Relaxed point defects in TiSnO4 (P-421m)

Each is one defect in a periodic cell, named by the atoms that it adds and removes. Nearby atoms may have rearranged, and its site needn't be the most stable one. Unless it was free, the lattice is the bulk crystal's, which may come from another functional.

O in place of one Ti atom (O65Sn16Ti15, charge -6), loosely relaxed in r2SCAN:
96
Lattice="0 9.3435 -6.1893 9.3435 0 -6.1893 -9.3435 0 -6.1893" pbc="T T T"
O -0.907 7.923 -16.251
O -1.484 5.628 -14.646
Sn 0.009 6.993 -14.64
O 1.463 8.41 -14.586
O -3.257 8.478 -14.622
O -1.037 3.346 -13.255
Ti 2.132 4.237 -13.077
Ti -2.249 4.586 -13.09
O -3.782 6.131 -13.086
O -0.928 7.962 -13.06
Ti -2.29 9.322 -13.093
O 0.889 6.046 -13.038
O 3.712 7.938 -13.046
O -5.572 8.033 -12.968
O -1.482 0.873 -11.701
O -6.08 5.609 -11.659
O -1.43 5.662 -11.65
Ti -4.674 7.016 -11.702
O 1.405 8.395 -11.66
O 6.047 8.403 -11.658
O -8.005 8.492 -11.699
O -3.311 3.791 -11.634
O 3.284 5.61 -11.62
Ti 0.062 6.92 -11.61
Ti 4.635 6.92 -11.635
O -3.246 8.415 -11.647
O 1.359 3.888 -11.541
O 3.911 7.993 -10.2
Sn -2.36 0.018 -10.083
Sn 2.318 0.022 -10.082
O -3.77 1.491 -10.104
O -5.604 3.241 -10.077
O 3.767 3.247 -10.073
O -3.781 6.122 -10.085
O 0.836 6.14 -10.061
O 5.548 6.127 -10.06
O -8.432 6.196 -10.114
O -5.619 7.901 -10.105
O -0.863 7.988 -10.069
Sn 2.367 9.341 -10.086
O 0.956 1.389 -9.956
O -0.993 3.306 -9.954
Sn -7.01 4.738 -10.045
Sn -2.298 4.732 -10.012
Sn 2.345 4.719 -10.036
Sn 6.983 4.659 -10.044
Sn -2.396 9.322 -10.032
Sn -0.009 2.347 -8.561
O -8.102 3.897 -8.569
O 2.018 8.012 -8.566
O -6.003 0.867 -8.509
Sn -4.632 2.365 -8.464
Sn 4.646 2.357 -8.455
Sn -4.739 6.99 -8.467
Sn 4.561 7.109 -8.464
O -1.479 0.884 -8.414
O 3.27 0.868 -8.396
O 1.446 3.826 -8.392
O 6.03 3.823 -8.434
O -3.263 3.851 -8.379
O -6.136 5.532 -8.406
O 3.247 5.563 -8.408
O -1.403 5.69 -8.367
Sn 0.102 7.278 -8.42
O -3.309 8.424 -8.449
Ti -7.214 0.239 -7.026
O -7.797 2.059 -6.999
Ti 2.32 0.023 -6.913
O -3.726 1.419 -6.863
O 0.911 1.413 -6.862
O -5.539 3.304 -6.862
O -0.923 3.282 -6.87
O 3.699 3.291 -6.853
Ti 2.257 4.702 -6.89
Ti -2.269 4.758 -6.91
O -3.722 6.086 -6.878
Ti 6.996 0.086 -6.834
O 5.535 1.45 -6.833
O 0.927 6.132 -6.85
O -1.055 7.85 -6.801
O -1.433 0.941 -5.458
O 3.254 0.962 -5.489
O -3.261 3.755 -5.462
O 1.375 3.79 -5.459
O -6.049 0.975 -5.448
Ti -4.677 2.293 -5.424
Ti -0.054 2.359 -5.412
Ti 4.669 2.421 -5.432
O -1.39 5.595 -5.419
Ti -0.011 7.115 -5.426
O 0.919 1.455 -3.954
O -3.827 1.442 -3.911
O -0.92 3.182 -3.897
O -1.734 1.059 -2.268
Sn 0.017 2.169 -2.159
O 0.456 0.165 -1.664

O in place of one Ti atom (O65Sn16Ti15, charge -5, atomic moments summing to 0.9 μB), loosely relaxed in r2SCAN:
96
Lattice="0 9.3435 -6.1893 9.3435 0 -6.1893 -9.3435 0 -6.1893" pbc="T T T"
O -0.899 7.936 -16.274
Sn -0.022 7.034 -14.65
O -1.51 5.666 -14.645
O 1.465 8.411 -14.581
O -3.239 8.476 -14.627
O -1.026 3.398 -13.271
Ti -2.267 4.608 -13.092
O -3.774 6.121 -13.074
O 0.885 6.096 -13.06
O 3.741 7.966 -13.054
Ti 2.25 4.588 -13.035
O -5.566 7.997 -13.016
O -0.941 7.983 -13.049
O -1.475 0.886 -11.696
O -3.314 3.771 -11.652
O -6.087 5.617 -11.657
O -1.445 5.675 -11.655
Ti -4.667 7.021 -11.69
O -7.975 8.405 -11.666
O 1.402 8.398 -11.66
O 6.07 8.41 -11.653
O 1.457 3.876 -11.648
O 3.283 5.672 -11.634
Ti -0.003 6.97 -11.622
Ti 4.68 7.032 -11.648
O -3.248 8.426 -11.644
O 3.88 7.99 -10.157
Sn -2.345 0.038 -10.079
Sn 2.312 0.007 -10.066
O -3.791 1.483 -10.089
O 3.763 3.241 -10.086
O -5.592 3.255 -10.082
Sn 2.341 4.707 -10.06
O -8.472 6.138 -10.086
O -3.782 6.121 -10.099
O 0.809 6.075 -10.119
O 5.551 6.127 -10.087
O -5.591 7.916 -10.109
O -0.847 7.99 -10.064
Sn 2.314 9.325 -10.056
O 0.956 1.387 -9.95
O -0.99 3.299 -9.973
Sn -7.007 4.727 -10.039
Sn -2.331 4.697 -10.037
Sn 6.992 4.673 -10.049
Sn -0.01 2.361 -8.558
O 1.875 7.96 -8.562
O -6.082 0.874 -8.476
Sn -4.691 2.351 -8.459
Sn 4.659 2.352 -8.464
O -7.921 3.818 -8.45
Sn -4.689 7.03 -8.48
Sn 0.04 7.065 -8.454
Sn 4.621 7.062 -8.476
O -3.259 8.447 -8.453
O -1.474 0.898 -8.409
O 3.27 0.874 -8.395
O -3.293 3.829 -8.385
O 1.453 3.824 -8.408
O 6.025 3.835 -8.446
O -6.116 5.604 -8.428
O -1.455 5.646 -8.391
O 3.248 5.559 -8.427
Ti -7.174 0.061 -6.974
Ti -2.326 0.022 -6.904
Ti 2.316 0.047 -6.9
Ti 7.047 0.115 -6.857
O -3.749 1.419 -6.868
O 0.92 1.424 -6.858
O -5.61 3.277 -6.869
O -0.927 3.291 -6.868
O 3.706 3.278 -6.858
Ti -2.356 4.692 -6.894
Ti 2.291 4.682 -6.893
O -3.733 6.092 -6.878
O -0.98 7.894 -6.858
O 5.545 1.438 -6.839
O 0.906 6.066 -6.832
O -8.035 1.75 -6.716
O -1.43 0.966 -5.461
O 3.247 0.952 -5.464
O -3.268 3.753 -5.469
O 1.398 3.778 -5.456
O -6.035 0.928 -5.445
Ti -4.752 2.286 -5.434
Ti -0.038 2.38 -5.42
Ti 4.664 2.391 -5.432
O -1.415 5.614 -5.444
Ti -0.037 7.056 -5.435
O 0.919 1.488 -3.953
Sn -2.368 0.014 -3.854
O -3.814 1.458 -3.919
O -0.877 3.24 -3.878
O -1.672 1.069 -2.258
Sn 0.05 2.261 -2.154
O 0.587 0.283 -1.718
